Relaxed structures from a DFT study of CH3CH2NHCH3 adsorbed on Ni(111)

They can include metastable forms and reference structures, such as a clean host or a free molecule. Learned potentials proposed many of the starting structures, and made any amorphous part.

A slab (C3H9NNi64, net moment 39.4 μB), relaxed in rev-vdW-DF2 with the first 32 atoms held:
77
Lattice="9.8909 0 0 -4.9455 8.5658 0 0 0 25" pbc="T T F"
Ni 0 0 6
Ni 2.473 0 6
Ni 4.946 0 6
Ni 7.418 0 6
Ni -1.236 2.141 6
Ni 1.236 2.141 6
Ni 3.709 2.141 6
Ni 6.182 2.141 6
Ni -2.473 4.283 6
Ni 0 4.283 6
Ni 2.473 4.283 6
Ni 4.946 4.283 6
Ni -3.709 6.424 6
Ni -1.236 6.424 6
Ni 1.236 6.424 6
Ni 3.709 6.424 6
Ni 0 1.428 8.019
Ni 2.473 1.428 8.019
Ni 4.946 1.428 8.019
Ni 7.418 1.428 8.019
Ni -1.236 3.569 8.019
Ni 1.236 3.569 8.019
Ni 3.709 3.569 8.019
Ni 6.182 3.569 8.019
Ni -2.473 5.71 8.019
Ni 0 5.71 8.019
Ni 2.473 5.71 8.019
Ni 4.946 5.71 8.019
Ni -3.709 7.852 8.019
Ni -1.236 7.852 8.019
Ni 1.236 7.852 8.019
Ni 3.709 7.852 8.019
Ni 1.242 0.709 10.024
Ni 3.713 0.711 10.028
Ni 6.186 0.708 10.026
Ni 8.658 0.711 10.023
Ni 0.005 2.852 10.031
Ni 2.479 2.856 10.028
Ni 4.947 2.855 10.026
Ni 7.422 2.853 10.032
Ni -1.233 4.996 10.031
Ni 1.241 4.994 10.025
Ni 6.186 4.995 10.022
Ni -2.47 7.138 10.025
Ni 0.008 7.137 10.028
Ni 3.714 5.013 10.063
Ni 2.493 7.125 10.065
Ni 4.934 7.126 10.059
Ni 0.011 0.016 12.004
Ni 4.946 -0.001 12.027
Ni 7.415 0.017 12.009
Ni -1.233 2.143 12.03
Ni 1.239 2.136 12.028
Ni 3.714 2.136 12.023
Ni 6.184 2.139 12.03
Ni -2.466 4.279 12.031
Ni -0.004 4.278 12.028
Ni 2.461 4.27 12.017
Ni 4.964 4.267 12.009
Ni -3.685 6.42 12.006
Ni -1.234 6.424 12.031
Ni 1.218 6.419 12.016
Ni -2.469 8.565 12.03
Ni 3.703 6.417 12.25
H 2.423 4.191 14.296
N 3.892 6.53 14.294
H 4.782 7.049 14.281
H 4.925 4.714 14.476
H 2.918 8.388 14.531
H 1.891 6.97 14.852
C 4.159 5.268 15.047
C 2.898 7.385 14.982
C 2.929 4.408 15.258
H 3.225 3.442 15.692
H 2.194 4.876 15.927
H 4.601 5.54 16.026
H 3.13 7.463 16.06

A slab (C3H9NNi64, net moment 39.4 μB), relaxed in rev-vdW-DF2 with the first 32 atoms held:
77
Lattice="9.8909 0 0 -4.9455 8.5658 0 0 0 25" pbc="T T F"
Ni 0 0 6
Ni 2.473 0 6
Ni 4.946 0 6
Ni 7.418 0 6
Ni -1.236 2.141 6
Ni 1.236 2.141 6
Ni 3.709 2.141 6
Ni 6.182 2.141 6
Ni -2.473 4.283 6
Ni 0 4.283 6
Ni 2.473 4.283 6
Ni 4.946 4.283 6
Ni -3.709 6.424 6
Ni -1.236 6.424 6
Ni 1.236 6.424 6
Ni 3.709 6.424 6
Ni 0 1.428 8.019
Ni 2.473 1.428 8.019
Ni 4.946 1.428 8.019
Ni 7.418 1.428 8.019
Ni -1.236 3.569 8.019
Ni 1.236 3.569 8.019
Ni 3.709 3.569 8.019
Ni 6.182 3.569 8.019
Ni -2.473 5.71 8.019
Ni 0 5.71 8.019
Ni 2.473 5.71 8.019
Ni 4.946 5.71 8.019
Ni -3.709 7.852 8.019
Ni -1.236 7.852 8.019
Ni 1.236 7.852 8.019
Ni 3.709 7.852 8.019
Ni 1.243 0.714 10.029
Ni 3.71 0.713 10.027
Ni 6.185 0.711 10.032
Ni 8.661 0.71 10.031
Ni 0.005 2.853 10.025
Ni 4.949 2.853 10.022
Ni 7.423 2.854 10.03
Ni -1.228 4.995 10.028
Ni 6.185 4.997 10.023
Ni -2.469 7.136 10.029
Ni 0.005 7.132 10.026
Ni 2.477 7.135 10.023
Ni 4.952 7.133 10.025
Ni 2.476 2.873 10.065
Ni 1.257 4.985 10.065
Ni 3.698 4.986 10.059
Ni 7.422 0 12.03
Ni 1.229 2.124 12.016
Ni 3.726 2.125 12.009
Ni 6.189 2.137 12.029
Ni 8.652 2.133 12.026
Ni -2.473 4.281 12.026
Ni -0.016 4.273 12.016
Ni 4.971 4.278 12.004
Ni -3.704 6.423 12.03
Ni -1.235 6.425 12.025
Ni 1.234 6.441 12.011
Ni 3.721 6.441 12.004
Ni -4.941 8.562 12.032
Ni -2.469 8.561 12.028
Ni 0.003 8.562 12.03
Ni 2.469 4.276 12.252
H -0.075 4.061 14.29
N 2.669 4.402 14.294
H 3.51 4.999 14.274
H 3.96 2.747 14.524
H 1.456 6.101 14.49
H 2.248 2.401 14.867
C 3.044 3.147 14.985
C 1.636 5.169 15.053
C 0.338 4.413 15.256
H -0.411 5.082 15.705
H 0.455 3.538 15.911
H 2.068 5.447 16.034
H 3.223 3.33 16.06

A slab (C3H9NNi64, net moment 39.5 μB), relaxed in rev-vdW-DF2 with the first 32 atoms held:
77
Lattice="9.8909 0 0 -4.9455 8.5658 0 0 0 25" pbc="T T F"
Ni 0 0 6
Ni 2.473 0 6
Ni 4.946 0 6
Ni 7.418 0 6
Ni -1.236 2.141 6
Ni 1.236 2.141 6
Ni 3.709 2.141 6
Ni 6.182 2.141 6
Ni -2.473 4.283 6
Ni 0 4.283 6
Ni 2.473 4.283 6
Ni 4.946 4.283 6
Ni -3.709 6.424 6
Ni -1.236 6.424 6
Ni 1.236 6.424 6
Ni 3.709 6.424 6
Ni 0 1.428 8.019
Ni 2.473 1.428 8.019
Ni 4.946 1.428 8.019
Ni 7.418 1.428 8.019
Ni -1.236 3.569 8.019
Ni 1.236 3.569 8.019
Ni 3.709 3.569 8.019
Ni 6.182 3.569 8.019
Ni -2.473 5.71 8.019
Ni 0 5.71 8.019
Ni 2.473 5.71 8.019
Ni 4.946 5.71 8.019
Ni -3.709 7.852 8.019
Ni -1.236 7.852 8.019
Ni 1.236 7.852 8.019
Ni 3.709 7.852 8.019
Ni 1.242 0.711 10.032
Ni 3.716 0.712 10.026
Ni 6.183 0.712 10.026
Ni 8.658 0.711 10.03
Ni 0.005 2.854 10.031
Ni 2.477 2.853 10.023
Ni 7.423 2.854 10.024
Ni -1.234 4.996 10.027
Ni 1.243 4.997 10.026
Ni -2.468 7.133 10.028
Ni 0.004 7.136 10.03
Ni 2.477 7.133 10.026
Ni 4.95 7.136 10.024
Ni 4.949 2.87 10.058
Ni 3.728 4.985 10.06
Ni 6.169 4.984 10.064
Ni 0.004 0.003 12.027
Ni -1.227 2.137 12.026
Ni 1.238 2.138 12.032
Ni 3.698 2.125 12.008
Ni 6.197 2.123 12.007
Ni -2.448 4.282 12.012
Ni 0.004 4.282 12.031
Ni 2.456 4.277 12.011
Ni -3.696 6.438 12.013
Ni -1.23 6.424 12.03
Ni 1.238 6.423 12.029
Ni 3.704 6.439 12.008
Ni -2.468 8.563 12.032
Ni 0.003 8.562 12.029
Ni 2.476 8.563 12.029
Ni 4.953 4.284 12.237
H 6.05 2.463 14.295
N 4.858 4.188 14.284
H 3.975 3.665 14.378
H 3.843 6.032 14.487
H 6.87 3.94 14.829
H 5.596 6.095 14.815
C 5.931 3.37 14.917
C 4.684 5.498 14.955
H 4.478 5.381 16.031
H 4.687 2.426 16.432
C 5.649 2.958 16.357
H 6.436 2.267 16.694
H 5.634 3.808 17.052

A slab (C3H9NNi64, net moment 39.4 μB), relaxed in rev-vdW-DF2 with the first 32 atoms held:
77
Lattice="9.8909 0 0 -4.9455 8.5658 0 0 0 25" pbc="T T F"
Ni 0 0 6
Ni 2.473 0 6
Ni 4.946 0 6
Ni 7.418 0 6
Ni -1.236 2.141 6
Ni 1.236 2.141 6
Ni 3.709 2.141 6
Ni 6.182 2.141 6
Ni -2.473 4.283 6
Ni 0 4.283 6
Ni 2.473 4.283 6
Ni 4.946 4.283 6
Ni -3.709 6.424 6
Ni -1.236 6.424 6
Ni 1.236 6.424 6
Ni 3.709 6.424 6
Ni 0 1.428 8.019
Ni 2.473 1.428 8.019
Ni 4.946 1.428 8.019
Ni 7.418 1.428 8.019
Ni -1.236 3.569 8.019
Ni 1.236 3.569 8.019
Ni 3.709 3.569 8.019
Ni 6.182 3.569 8.019
Ni -2.473 5.71 8.019
Ni 0 5.71 8.019
Ni 2.473 5.71 8.019
Ni 4.946 5.71 8.019
Ni -3.709 7.852 8.019
Ni -1.236 7.852 8.019
Ni 1.236 7.852 8.019
Ni 3.709 7.852 8.019
Ni 1.243 0.713 10.027
Ni 3.711 0.714 10.028
Ni 6.184 0.71 10.031
Ni 8.66 0.711 10.032
Ni 0.005 2.853 10.023
Ni 4.95 2.853 10.026
Ni 7.422 2.854 10.031
Ni -1.231 4.997 10.024
Ni 6.182 4.995 10.028
Ni -2.468 7.135 10.028
Ni 0.003 7.133 10.025
Ni 2.476 7.136 10.023
Ni 4.949 7.133 10.026
Ni 2.479 2.872 10.064
Ni 1.256 4.985 10.06
Ni 3.697 4.985 10.063
Ni 7.422 0.001 12.03
Ni 1.227 2.126 12.007
Ni 3.726 2.122 12.016
Ni 6.192 2.134 12.028
Ni 8.655 2.137 12.03
Ni -2.466 4.281 12.027
Ni -0.018 4.279 12.005
Ni 4.968 4.273 12.018
Ni -3.703 6.425 12.023
Ni -1.234 6.422 12.03
Ni 1.231 6.441 12.007
Ni 3.716 6.44 12.008
Ni -4.941 8.562 12.031
Ni -2.469 8.561 12.027
Ni 0.003 8.562 12.031
Ni 2.486 4.274 12.25
H 5.057 4.262 14.295
N 2.294 4.374 14.294
H 1.403 4.892 14.28
H 1.157 2.609 14.528
H 3.36 6.17 14.484
H 2.897 2.416 14.852
C 2.039 3.087 14.982
C 3.258 5.227 15.051
C 4.615 4.584 15.259
H 5.305 5.317 15.701
H 4.571 3.708 15.92
H 2.804 5.472 16.031
H 1.855 3.25 16.059

A slab (C3H9NNi64, net moment 39.4 μB), relaxed in rev-vdW-DF2 with the first 32 atoms held:
77
Lattice="9.8909 0 0 -4.9455 8.5658 0 0 0 25" pbc="T T F"
Ni 0 0 6
Ni 2.473 0 6
Ni 4.946 0 6
Ni 7.418 0 6
Ni -1.236 2.141 6
Ni 1.236 2.141 6
Ni 3.709 2.141 6
Ni 6.182 2.141 6
Ni -2.473 4.283 6
Ni 0 4.283 6
Ni 2.473 4.283 6
Ni 4.946 4.283 6
Ni -3.709 6.424 6
Ni -1.236 6.424 6
Ni 1.236 6.424 6
Ni 3.709 6.424 6
Ni 0 1.428 8.019
Ni 2.473 1.428 8.019
Ni 4.946 1.428 8.019
Ni 7.418 1.428 8.019
Ni -1.236 3.569 8.019
Ni 1.236 3.569 8.019
Ni 3.709 3.569 8.019
Ni 6.182 3.569 8.019
Ni -2.473 5.71 8.019
Ni 0 5.71 8.019
Ni 2.473 5.71 8.019
Ni 4.946 5.71 8.019
Ni -3.709 7.852 8.019
Ni -1.236 7.852 8.019
Ni 1.236 7.852 8.019
Ni 3.709 7.852 8.019
Ni 1.238 0.713 10.026
Ni 3.712 0.711 10.03
Ni 6.187 0.711 10.031
Ni 8.662 0.712 10.024
Ni 2.477 2.853 10.025
Ni 4.95 2.854 10.032
Ni 7.422 2.853 10.022
Ni 3.71 4.995 10.028
Ni 6.188 4.997 10.025
Ni -2.469 7.133 10.026
Ni 0.005 7.135 10.026
Ni 2.476 7.132 10.028
Ni 4.949 7.136 10.029
Ni 0.004 2.872 10.06
Ni -1.216 4.985 10.062
Ni 1.224 4.984 10.066
Ni 4.948 0.005 12.025
Ni 7.424 0.001 12.027
Ni 1.25 2.125 12.008
Ni 3.717 2.138 12.028
Ni 6.183 2.139 12.032
Ni 8.644 2.126 12.004
Ni 2.496 4.279 12.016
Ni 4.949 4.282 12.031
Ni 7.4 4.277 12.007
Ni -3.708 6.423 12.029
Ni -1.244 6.439 12.011
Ni 1.247 6.438 12.017
Ni 3.717 6.424 12.027
Ni -4.943 8.563 12.028
Ni -2.471 8.564 12.029
Ni 0.011 4.287 12.252
H -1.067 3.674 14.285
N -0.166 4.175 14.297
H 1.343 6.494 14.295
H 0.77 2.296 14.529
H -1.164 6.01 14.488
H 1.827 3.692 14.849
C 0.811 3.298 14.982
C -0.406 5.441 15.053
C 0.841 6.277 15.259
H 0.566 7.244 15.704
H 1.574 5.79 15.918
H -0.847 5.176 16.034
H 0.581 3.224 16.06
